Relaxed crystal structures

NaCd4As3 (R-3m), relaxed in HSE06:
{"group": "R-3m", "cell": {"a": 4.489, "c": 34.11}, "sites": [["Na", "3a", 0, 0, 0], ["Cd", "6c", 0, 0, 0.2006], ["Cd", "6c", 0, 0, 0.4045], ["As", "3b", 0, 0, 0.5], ["As", "6c", 0, 0, 0.2789]]}

Na2RaAs2 (I4/mmm), relaxed in HSE06:
{"group": "I4/mmm", "cell": {"a": 4.788, "c": 12.238}, "sites": [["Ra", "2a", 0, 0, 0], ["Na", "4d", 0, 0.5, 0.25], ["As", "4e", 0, 0, 0.397]]}

NaLaAs2 (P21/m), relaxed in HSE06:
{"group": "P2_1/m", "cell": {"a": 4.154, "b": 4.054, "c": 11.641, "beta": 88.8}, "sites": [["La", "2e", 0.263, 0.25, 0.2165], ["Na", "2e", 0.7501, 0.25, 0.5011], ["As", "2e", 0.24, 0.25, 0.6837], ["As", "2e", 0.8077, 0.25, 0.0047]]}

RaCd2As2 (I4/mmm), relaxed in HSE06:
{"group": "I4/mmm", "cell": {"a": 4.405, "c": 14.182}, "sites": [["Ra", "2a", 0, 0, 0], ["Cd", "4d", 0, 0.5, 0.25], ["As", "4e", 0, 0, 0.3705]]}

NaBaCdAs2 (Pmmm), relaxed in HSE06:
{"group": "Pmmm", "cell": {"a": 4.489, "b": 4.65, "c": 12.823}, "sites": [["Ba", "1a", 0, 0, 0], ["Ba", "1h", 0.5, 0.5, 0.5], ["Na", "2r", 0, 0.5, 0.2351], ["Cd", "2s", 0.5, 0, 0.2378], ["As", "2t", 0.5, 0.5, 0.0969], ["As", "2q", 0, 0, 0.3594]]}

MgCd2As2 (P-3m1), relaxed in HSE06:
{"group": "P-3m1", "cell": {"a": 4.318, "c": 6.931}, "sites": [["Mg", "1a", 0, 0, 0], ["Cd", "2d", "1/3", "2/3", 0.6315], ["As", "2d", "1/3", "2/3", 0.2152]]}

RaCd2As2 (P-3m1), relaxed in HSE06:
{"group": "P-3m1", "cell": {"a": 4.58, "c": 7.931}, "sites": [["Ra", "1a", 0, 0, 0], ["Cd", "2d", "1/3", "2/3", 0.6264], ["As", "2d", "1/3", "2/3", 0.2704]]}

RaCd2As2 (P63/mmc), relaxed in HSE06:
{"group": "P6_3/mmc", "cell": {"a": 4.559, "c": 15.957}, "sites": [["Ra", "2b", 0, 0, 0.25], ["Cd", "4f", "1/3", "2/3", 0.562], ["As", "4f", "1/3", "2/3", 0.1148]]}
